Relaxed point defects in Fe21Al2B6 (Fm-3m)

Each is one defect in a periodic cell, named by the atoms that it adds and removes. Nearby atoms may have rearranged, and its site needn't be the most stable one. Unless it was free, the lattice is the bulk crystal's, which may come from another functional.

One interstitial Cl atom (Al8B24ClFe84, net moment 200.3 μB), relaxed in r2SCAN with the lattice free:
117
Lattice="0.0111 10.7201 -0.0111 -10.7201 -0.0111 0.0111 -0.0111 -0.0111 10.7201" pbc="T T T"
B -5.35 2.401 0.004
B -5.363 8.297 -0.002
B -7.757 10.69 -0.002
B -2.932 10.714 -0.007
Fe -0.862 4.482 0.865
Fe -6.574 1.21 1.233
Fe -9.52 6.533 1.211
Fe -6.602 9.451 1.237
Fe -4.124 9.49 1.222
Fe -4.099 1.245 1.272
Fe -9.349 4.066 1.281
Fe -1.267 6.716 1.27
Fe -10.664 1.828 1.834
Fe -5.419 3.529 1.818
Fe -7.189 5.381 1.842
Fe -3.506 5.401 1.823
Fe -5.37 7.188 1.836
Fe -10.673 8.864 1.842
Fe -1.805 10.646 1.807
Fe -8.866 10.684 1.836
Al -2.141 3.203 2.144
B -5.4 10.654 2.423
B -10.675 5.379 2.48
Al -8.039 2.597 2.75
Al -8.072 7.981 2.659
Al -2.736 8.025 2.739
B -5.35 5.343 2.946
B -10.711 10.703 2.946
Cl -3.373 1.971 3.376
Fe -10.664 3.513 3.519
Fe -8.833 5.356 3.524
Fe -1.821 5.401 3.508
Fe -10.697 7.22 3.524
Fe -5.393 8.803 3.519
Fe -3.545 10.44 3.547
Fe -7.25 10.661 3.519
Fe -5.624 1.789 3.558
Fe -9.544 1.201 4.146
Fe -1.269 1.245 4.102
Fe -6.574 4.114 4.137
Fe -4.099 4.076 4.102
Fe -4.132 6.52 4.135
Fe -6.593 6.571 4.132
Fe -9.482 9.461 4.132
Fe -1.219 9.49 4.126
Fe -10.701 5.352 5.346
Fe -7.261 1.817 5.406
B -10.722 2.39 5.364
B -5.411 2.913 5.414
Fe -8.877 3.5 5.383
Fe -1.816 3.529 5.421
B -7.768 5.338 5.377
B -2.943 5.343 5.353
Fe -8.87 7.184 5.372
Fe -1.833 7.188 5.372
B -5.363 7.735 5.366
B -10.715 8.286 5.377
Fe -7.21 8.844 5.373
Fe -3.516 8.803 5.395
B -8.319 10.69 5.366
Fe -5.373 10.68 5.376
B -2.421 10.654 5.402
Fe -3.556 1.789 5.627
Fe -9.493 1.204 6.606
Fe -1.23 1.21 6.577
Fe -6.613 4.099 6.616
Fe -4.135 4.114 6.577
Fe -6.594 6.567 6.596
Fe -4.129 6.571 6.595
Fe -9.486 9.46 6.596
Fe -1.234 9.451 6.605
Fe -10.684 3.494 7.203
Fe -8.876 5.34 7.216
Fe -1.839 5.381 7.192
Fe -10.714 7.178 7.216
Fe -5.371 8.844 7.213
Fe -7.21 10.683 7.213
Fe -5.404 1.817 7.264
Fe -3.516 10.661 7.253
B -5.374 5.338 7.77
B -10.715 10.679 7.77
Al -2.747 2.597 8.042
Al -8.042 8.012 8.044
Al -8.083 2.677 8.086
Al -2.657 7.981 8.075
B -10.715 5.339 8.301
B -5.363 10.69 8.321
Fe -10.708 1.812 8.847
Fe -3.521 5.356 8.836
Fe -5.381 3.5 8.879
Fe -7.213 5.34 8.878
Fe -5.369 7.184 8.872
Fe -10.714 8.84 8.878
Fe -8.87 10.684 8.872
Fe -1.833 10.684 8.868
Fe -1.278 4.066 9.351
Fe -6.604 1.204 9.496
Fe -4.143 1.201 9.547
Fe -9.531 4.125 9.534
Fe -1.209 6.533 9.523
Fe -9.48 6.573 9.483
Fe -6.594 9.46 9.489
Fe -4.129 9.461 9.485
Fe -10.712 -0.01 10.715
Fe -8.844 1.812 10.711
Fe -1.832 1.828 10.666
B -10.686 2.856 10.688
Fe -7.2 3.494 10.687
Fe -3.517 3.513 10.666
B -8.298 5.339 10.717
Fe -5.344 5.352 10.704
B -2.478 5.379 10.677
Fe -7.213 7.178 10.716
Fe -3.521 7.22 10.7
B -10.715 7.755 10.717
Fe -8.876 8.84 10.716
Fe -1.839 8.864 10.675
